Relaxed structures: InAs0.5P0.5/In0.0625Al0.3125Ga0.625As on InP(001)

Each layer is strained to the substrate's lattice, and an alloy is one quasirandom cell.

Bulk In0.0625Al0.3125Ga0.625As, strained in its (001) plane (In0.0625Al0.3125Ga0.625As), relaxed in r2SCAN+rVV10:
{"group": "Pm", "cell": {"a": 8.323, "b": 8.323, "c": 10.98, "beta": 90.0}, "sites": [["Al", "1a", 0.0005, 0, 0.0626], ["Al", "1a", 0.5006, 0, 0.5631], ["Al", "1b", 0.9994, 0.5, 0.5618], ["Al", "2c", 0.2519, 0.2518, 0.3102], ["As", "1a", 0.2501, 0, 0.188], ["As", "1a", 0.2614, 0, 0.6944], ["As", "1a", 0.7391, 0, 0.6947], ["As", "1a", 0.7501, 0, 0.1871], ["As", "1b", 0.2498, 0.5, 0.6871], ["As", "1b", 0.2515, 0.5, 0.1861], ["As", "1b", 0.7485, 0.5, 0.1852], ["As", "1b", 0.7499, 0.5, 0.6874], ["As", "2c", 0.0001, 0.2614, 0.4299], ["As", "2c", 0.4998, 0.2499, 0.4375], ["As", "2c", 0.5001, 0.2515, 0.9398], ["As", "2c", 0.9999, 0.25, 0.9379], ["Ga", "1a", 0.5, 0, 0.0629], ["Ga", "1b", 0.0002, 0.5, 0.0621], ["Ga", "1b", 0.4998, 0.5, 0.0625], ["Ga", "1b", 0.5003, 0.5, 0.5626], ["Ga", "2c", 0.2519, 0.2521, 0.8147], ["Ga", "2c", 0.7477, 0.2519, 0.3104], ["Ga", "2c", 0.7482, 0.2521, 0.8148], ["In", "1a", 0.9999, 0, 0.5624]]}

A superlattice of the two layers (8 Al, 38 As, 15 Ga, 25 In and 10 P atoms), relaxed in r2SCAN:
96
Lattice="8.3226 0 0 0 8.3226 0 0 0 34.7501" pbc="T T T"
In 4.162 0.001 0.689
In 0.035 4.171 0.739
In 4.129 4.161 0.721
In -0.001 8.311 0.712
P 2.09 4.172 2.243
As 6.236 4.171 2.264
As 2.09 8.313 2.269
As 6.233 8.311 2.271
In 2.084 2.135 3.762
In 6.242 2.081 3.822
In 2.118 6.189 3.799
In 6.202 6.239 3.857
P 4.141 6.223 5.344
As 0.021 2.099 5.362
As 4.143 2.096 5.363
As 0.017 6.225 5.357
In 4.159 4.21 6.901
In 0.052 8.321 6.906
In 4.114 8.27 6.852
In 0.001 4.164 6.956
P 2.098 4.177 8.4
P 6.224 4.18 8.398
P 2.101 8.305 8.405
As 6.227 8.308 8.399
In 2.127 2.083 9.849
In 6.194 2.13 9.898
In 2.087 6.237 9.898
In 6.24 6.196 9.945
As 0.016 2.1 11.396
P 4.144 2.1 11.397
P 0.018 6.22 11.388
P 4.147 6.224 11.397
In 4.16 0 12.839
In 0.054 4.211 12.946
In 4.111 4.164 12.898
In 0.003 8.271 12.88
As 6.229 4.181 14.435
As 2.094 8.306 14.432
As 6.23 8.303 14.427
P 2.099 4.182 14.457
In 2.079 2.117 15.937
In 6.248 2.078 15.969
In 2.129 6.211 15.995
In 6.193 6.244 16.029
As 0.01 2.081 17.547
As 4.155 2.077 17.527
As 0.008 6.242 17.545
P 4.152 6.246 17.55
Ga 4.158 4.205 18.822
Ga 0.003 4.164 18.886
Al 0.013 8.32 18.883
Ga 4.151 8.28 18.853
As 2.109 4.168 20.215
As 6.213 4.17 20.201
As 2.088 8.316 20.249
As 6.234 8.315 20.221
Al 2.106 2.098 21.571
Ga 6.206 2.095 21.564
Al 2.098 6.225 21.586
Ga 6.217 6.228 21.582
As 8.319 2.177 22.869
As 8.321 6.146 22.89
As 4.158 2.078 22.976
As 4.158 6.244 22.98
In 8.32 0.005 24.336
Ga 4.164 4.16 24.34
Al 8.316 4.157 24.328
Al 4.166 0.001 24.353
As 2.078 4.159 25.702
As 6.241 4.159 25.705
As 2.175 0.001 25.789
As 6.15 0.001 25.792
Ga 2.097 2.101 27.106
Ga 6.225 2.102 27.106
Ga 2.096 6.221 27.105
Ga 6.225 6.22 27.105
As 8.32 2.083 28.449
As 8.32 6.239 28.449
As 4.162 2.099 28.483
As 4.162 6.222 28.483
Al 0 0 29.806
Ga 4.162 0.001 29.822
Ga 0.001 4.161 29.812
Ga 4.158 4.159 29.85
As 2.073 0.001 31.173
As 6.248 0.001 31.178
As 2.069 4.16 31.193
As 6.251 4.16 31.184
Al 2.072 2.076 32.536
Ga 6.248 2.085 32.548
Al 2.078 6.246 32.529
Ga 6.244 6.238 32.544
As 0.007 2.085 33.897
As 4.153 2.089 33.869
As 0.008 6.236 33.877
As 4.153 6.234 33.869
